Relaxed structures from a DFT study of the reaction GeH4(g) → GeH3* + H* (dissociative adsorption) at the two atoms of one dimer (bare Si and bare Si) on clean Si(001)-2×1, with one Sn atom in the nearest like top site that isn't bonded to the site

They can include metastable forms and reference structures, such as a clean host or a free molecule. Learned potentials proposed many of the starting structures, and made any amorphous part.

A slab (H32Si111Sn), relaxed in r2SCAN+rVV10 with the first 64 atoms held:
144
Lattice="15.3748 0 0 0 15.3748 0 0 0 27.5" pbc="T T F"
H 1.922 0.789 6
H 5.766 0.789 6
H 9.609 0.789 6
H 13.453 0.789 6
H 1.922 3.055 6
H 5.766 3.055 6
H 9.609 3.055 6
H 13.453 3.055 6
H 1.922 4.633 6
H 5.766 4.633 6
H 9.609 4.633 6
H 13.453 4.633 6
H 1.922 6.899 6
H 5.766 6.899 6
H 9.609 6.899 6
H 13.453 6.899 6
H 1.922 8.476 6
H 5.766 8.476 6
H 9.609 8.476 6
H 13.453 8.476 6
H 1.922 10.742 6
H 5.766 10.742 6
H 9.609 10.742 6
H 13.453 10.742 6
H 1.922 12.32 6
H 5.766 12.32 6
H 9.609 12.32 6
H 13.453 12.32 6
H 1.922 14.586 6
H 5.766 14.586 6
H 9.609 14.586 6
H 13.453 14.586 6
Si 1.922 1.922 6.968
Si 5.766 1.922 6.968
Si 9.609 1.922 6.968
Si 13.453 1.922 6.968
Si 1.922 5.766 6.968
Si 5.766 5.766 6.968
Si 9.609 5.766 6.968
Si 13.453 5.766 6.968
Si 1.922 9.609 6.968
Si 5.766 9.609 6.968
Si 9.609 9.609 6.968
Si 13.453 9.609 6.968
Si 1.922 13.453 6.968
Si 5.766 13.453 6.968
Si 9.609 13.453 6.968
Si 13.453 13.453 6.968
Si 0 1.922 8.327
Si 3.844 1.922 8.327
Si 7.687 1.922 8.327
Si 11.531 1.922 8.327
Si 0 5.766 8.327
Si 3.844 5.766 8.327
Si 7.687 5.766 8.327
Si 11.531 5.766 8.327
Si 0 9.609 8.327
Si 3.844 9.609 8.327
Si 7.687 9.609 8.327
Si 11.531 9.609 8.327
Si 0 13.453 8.327
Si 3.844 13.453 8.327
Si 7.687 13.453 8.327
Si 11.531 13.453 8.327
Si 7.678 0.003 9.693
Si 11.588 0.002 9.689
Si 3.865 3.844 9.685
Si 7.626 3.844 9.684
Si 11.55 3.844 9.684
Si 15.315 3.844 9.678
Si 3.905 7.691 9.676
Si 7.678 7.684 9.693
Si 11.588 7.685 9.689
Si 15.361 7.69 9.682
Si 3.857 11.531 9.684
Si 7.618 11.531 9.679
Si 11.546 11.531 9.685
Si 15.309 11.531 9.681
Si 3.906 15.371 9.676
Si 15.361 15.373 9.682
Si 1.895 3.845 10.936
Si 9.583 3.842 10.943
Si 1.955 7.691 10.937
Si 1.887 11.532 10.94
Si 9.572 11.529 10.933
Si 1.954 15.373 10.938
Si 9.642 0.02 10.972
Si 9.642 7.665 10.971
Si 5.74 3.844 11.145
Si 13.431 3.844 11.133
Si 5.787 7.696 11.13
Si 13.485 7.694 11.134
Si 5.732 11.531 11.139
Si 13.423 11.531 11.14
Si 5.788 15.367 11.13
Si 13.485 15.369 11.133
Si 1.923 1.922 12.261
Si 9.601 1.954 12.307
Si 9.602 5.731 12.306
Si 1.924 5.767 12.26
Si 1.92 9.611 12.268
Si 9.604 9.61 12.272
Si 9.605 13.448 12.27
Si 1.921 13.453 12.267
Si 5.757 1.905 12.535
Si 13.469 1.917 12.53
Si 5.757 5.783 12.535
Si 13.469 5.772 12.53
Si 5.764 9.612 12.547
Si 13.453 9.612 12.548
Si 5.764 13.45 12.548
Si 13.454 13.451 12.549
Si 3.737 1.81 13.796
Si 11.461 1.832 13.799
Si 0.111 2.026 13.794
Si 7.757 1.98 13.811
Si 0.112 5.66 13.794
Si 7.758 5.71 13.809
Si 3.736 5.878 13.795
Si 11.462 5.861 13.8
Si 3.737 9.504 13.802
Si 11.425 9.512 13.803
Si 0.105 9.718 13.804
Si 7.784 9.743 13.809
Si 0.106 13.343 13.805
Si 7.786 13.319 13.808
Si 3.737 13.559 13.801
Si 11.425 13.553 13.802
Si 2.857 3.844 14.526
Si 0.993 7.69 14.533
Si 8.674 7.719 14.493
Si 2.851 11.532 14.537
Si 8.672 15.345 14.494
Si 0.993 15.371 14.534
Si 10.674 3.847 14.631
Si 10.533 11.533 14.55
Si 10.89 0.006 15.233
Si 0.633 3.844 15.249
Si 10.893 7.685 15.238
Si 3.217 -0.001 15.26
Si 3.216 7.689 15.258
Si 0.627 11.53 15.265
Si 8.307 11.532 15.285
Sn 8.207 3.846 15.685

A slab (GeH36Si111Sn), relaxed in r2SCAN+rVV10 with the first 64 atoms held:
149
Lattice="15.3748 0 0 0 15.3748 0 0 0 27.5" pbc="T T F"
H 1.922 0.789 6
H 5.766 0.789 6
H 9.609 0.789 6
H 13.453 0.789 6
H 1.922 3.055 6
H 5.766 3.055 6
H 9.609 3.055 6
H 13.453 3.055 6
H 1.922 4.633 6
H 5.766 4.633 6
H 9.609 4.633 6
H 13.453 4.633 6
H 1.922 6.899 6
H 5.766 6.899 6
H 9.609 6.899 6
H 13.453 6.899 6
H 1.922 8.476 6
H 5.766 8.476 6
H 9.609 8.476 6
H 13.453 8.476 6
H 1.922 10.742 6
H 5.766 10.742 6
H 9.609 10.742 6
H 13.453 10.742 6
H 1.922 12.32 6
H 5.766 12.32 6
H 9.609 12.32 6
H 13.453 12.32 6
H 1.922 14.586 6
H 5.766 14.586 6
H 9.609 14.586 6
H 13.453 14.586 6
Si 1.922 1.922 6.968
Si 5.766 1.922 6.968
Si 9.609 1.922 6.968
Si 13.453 1.922 6.968
Si 1.922 5.766 6.968
Si 5.766 5.766 6.968
Si 9.609 5.766 6.968
Si 13.453 5.766 6.968
Si 1.922 9.609 6.968
Si 5.766 9.609 6.968
Si 9.609 9.609 6.968
Si 13.453 9.609 6.968
Si 1.922 13.453 6.968
Si 5.766 13.453 6.968
Si 9.609 13.453 6.968
Si 13.453 13.453 6.968
Si 0 1.922 8.327
Si 3.844 1.922 8.327
Si 7.687 1.922 8.327
Si 11.531 1.922 8.327
Si 0 5.766 8.327
Si 3.844 5.766 8.327
Si 7.687 5.766 8.327
Si 11.531 5.766 8.327
Si 0 9.609 8.327
Si 3.844 9.609 8.327
Si 7.687 9.609 8.327
Si 11.531 9.609 8.327
Si 0 13.453 8.327
Si 3.844 13.453 8.327
Si 7.687 13.453 8.327
Si 11.531 13.453 8.327
Si 7.678 0.003 9.691
Si 11.585 0.002 9.69
Si 3.866 3.844 9.687
Si 7.629 3.845 9.687
Si 11.548 3.843 9.684
Si 15.315 3.844 9.679
Si 3.905 7.69 9.676
Si 7.677 7.684 9.691
Si 11.588 7.684 9.685
Si 15.359 7.689 9.681
Si 3.858 11.53 9.685
Si 7.622 11.53 9.681
Si 11.547 11.534 9.682
Si 15.309 11.532 9.681
Si 3.906 15.371 9.676
Si 15.358 15.373 9.683
Si 1.894 3.845 10.939
Si 9.586 3.851 10.949
Si 1.953 7.689 10.936
Si 1.888 11.53 10.941
Si 9.58 11.538 10.936
Si 1.954 15.373 10.936
Si 9.638 0.023 10.974
Si 9.643 7.669 10.965
Si 5.742 3.846 11.148
Si 13.428 3.841 11.132
Si 5.787 7.692 11.129
Si 13.483 7.693 11.13
Si 5.734 11.526 11.14
Si 13.422 11.534 11.138
Si 5.788 15.365 11.129
Si 13.481 15.369 11.135
Si 1.924 1.921 12.262
Si 9.598 1.958 12.307
Si 9.6 5.742 12.306
Si 1.921 5.769 12.264
Si 1.917 9.607 12.268
Si 9.61 9.616 12.255
Si 1.921 13.453 12.265
Si 9.6 13.455 12.279
Si 5.758 1.904 12.532
Si 13.462 1.915 12.533
Si 5.765 5.784 12.543
Si 13.454 5.769 12.525
Si 5.768 9.604 12.548
Si 13.44 9.613 12.54
Si 5.765 13.446 12.547
Si 13.448 13.452 12.552
Si 3.74 1.809 13.795
Si 11.452 1.833 13.803
Si 0.108 2.022 13.795
Si 7.756 1.966 13.808
Si 0.096 5.653 13.787
Si 7.778 5.713 13.804
Si 3.737 5.876 13.798
Si 11.454 5.877 13.804
Si 3.736 9.501 13.801
Si 11.418 9.496 13.798
Si 0.09 9.72 13.794
Si 7.814 9.712 13.771
Si 0.104 13.349 13.801
Si 7.778 13.304 13.819
Si 3.739 13.558 13.798
Si 11.42 13.553 13.81
Si 2.86 3.841 14.527
Si 0.955 7.687 14.522
Si 2.854 11.532 14.534
Si 10.534 11.52 14.536
Si 8.661 15.33 14.502
Si 1.002 15.372 14.533
Si 10.666 3.857 14.617
Si 8.624 7.71 14.667
Si 10.879 0.007 15.239
Si 0.633 3.842 15.242
Si 3.173 7.687 15.247
Si 10.944 7.689 15.293
Si 0.63 11.53 15.25
Si 8.307 11.495 15.263
Si 3.226 15.373 15.261
Sn 8.208 3.84 15.663
H 8.053 7.747 16.375
H 5.936 9.038 16.406
H 5.931 6.493 16.56
Ge 6.567 7.795 16.995
H 6.817 7.886 18.491

A slab (GeH36Si111Sn), relaxed in r2SCAN+rVV10 with the first 64 atoms held:
149
Lattice="15.3748 0 0 0 15.3748 0 0 0 27.5" pbc="T T F"
H 1.922 0.789 6
H 5.766 0.789 6
H 9.609 0.789 6
H 13.453 0.789 6
H 1.922 3.055 6
H 5.766 3.055 6
H 9.609 3.055 6
H 13.453 3.055 6
H 1.922 4.633 6
H 5.766 4.633 6
H 9.609 4.633 6
H 13.453 4.633 6
H 1.922 6.899 6
H 5.766 6.899 6
H 9.609 6.899 6
H 13.453 6.899 6
H 1.922 8.476 6
H 5.766 8.476 6
H 9.609 8.476 6
H 13.453 8.476 6
H 1.922 10.742 6
H 5.766 10.742 6
H 9.609 10.742 6
H 13.453 10.742 6
H 1.922 12.32 6
H 5.766 12.32 6
H 9.609 12.32 6
H 13.453 12.32 6
H 1.922 14.586 6
H 5.766 14.586 6
H 9.609 14.586 6
H 13.453 14.586 6
Si 1.922 1.922 6.968
Si 5.766 1.922 6.968
Si 9.609 1.922 6.968
Si 13.453 1.922 6.968
Si 1.922 5.766 6.968
Si 5.766 5.766 6.968
Si 9.609 5.766 6.968
Si 13.453 5.766 6.968
Si 1.922 9.609 6.968
Si 5.766 9.609 6.968
Si 9.609 9.609 6.968
Si 13.453 9.609 6.968
Si 1.922 13.453 6.968
Si 5.766 13.453 6.968
Si 9.609 13.453 6.968
Si 13.453 13.453 6.968
Si 0 1.922 8.327
Si 3.844 1.922 8.327
Si 7.687 1.922 8.327
Si 11.531 1.922 8.327
Si 0 5.766 8.327
Si 3.844 5.766 8.327
Si 7.687 5.766 8.327
Si 11.531 5.766 8.327
Si 0 9.609 8.327
Si 3.844 9.609 8.327
Si 7.687 9.609 8.327
Si 11.531 9.609 8.327
Si 0 13.453 8.327
Si 3.844 13.453 8.327
Si 7.687 13.453 8.327
Si 11.531 13.453 8.327
Si 7.677 0.003 9.691
Si 11.585 0.002 9.689
Si 3.865 3.844 9.685
Si 7.629 3.845 9.686
Si 11.55 3.843 9.685
Si 15.314 3.844 9.679
Si 3.905 7.69 9.675
Si 7.678 7.684 9.691
Si 11.589 7.685 9.686
Si 15.36 7.689 9.682
Si 3.857 11.531 9.684
Si 7.622 11.531 9.681
Si 11.547 11.533 9.684
Si 15.308 11.531 9.682
Si 3.904 15.371 9.675
Si 15.358 15.373 9.682
Si 1.893 3.844 10.937
Si 9.587 3.85 10.947
Si 1.954 7.689 10.936
Si 1.887 11.53 10.94
Si 9.578 11.535 10.938
Si 1.952 15.373 10.936
Si 9.639 0.025 10.973
Si 9.643 7.671 10.967
Si 5.741 3.843 11.144
Si 13.43 3.845 11.136
Si 5.787 7.693 11.128
Si 13.484 7.693 11.133
Si 5.733 11.528 11.138
Si 13.423 11.53 11.142
Si 5.787 15.365 11.128
Si 13.481 15.369 11.135
Si 1.922 1.921 12.262
Si 9.597 1.959 12.307
Si 9.602 5.741 12.304
Si 1.923 5.767 12.262
Si 1.919 9.608 12.267
Si 9.606 9.616 12.263
Si 1.919 13.453 12.265
Si 9.601 13.456 12.275
Si 5.754 1.904 12.53
Si 13.463 1.916 12.533
Si 5.761 5.781 12.535
Si 13.46 5.773 12.533
Si 5.765 9.608 12.545
Si 13.445 9.609 12.549
Si 5.761 13.448 12.545
Si 13.449 13.451 12.551
Si 3.737 1.809 13.795
Si 11.453 1.833 13.804
Si 0.108 2.025 13.796
Si 7.753 1.967 13.806
Si 0.107 5.661 13.794
Si 7.771 5.703 13.794
Si 3.739 5.876 13.795
Si 11.452 5.875 13.806
Si 3.738 9.502 13.799
Si 11.418 9.494 13.805
Si 0.101 9.713 13.802
Si 7.803 9.72 13.777
Si 0.104 13.345 13.802
Si 7.777 13.311 13.812
Si 3.735 13.558 13.799
Si 11.421 13.552 13.806
Si 2.859 3.843 14.524
Si 0.991 7.688 14.538
Si 2.851 11.529 14.532
Si 10.533 11.52 14.536
Si 8.664 15.334 14.499
Si 0.996 15.372 14.533
Si 10.663 3.854 14.62
Si 8.602 7.707 14.649
Si 10.882 0.005 15.238
Si 0.635 3.843 15.248
Si 3.219 7.687 15.261
Si 10.912 7.685 15.281
Si 0.628 11.529 15.257
Si 8.306 11.508 15.26
Si 3.22 15.373 15.261
Sn 8.198 3.841 15.661
H 7.684 7.641 16.207
Ge 8.002 7.834 17.764
H 8.714 9.162 17.876
H 8.852 6.643 18.149
H 6.62 7.826 18.398
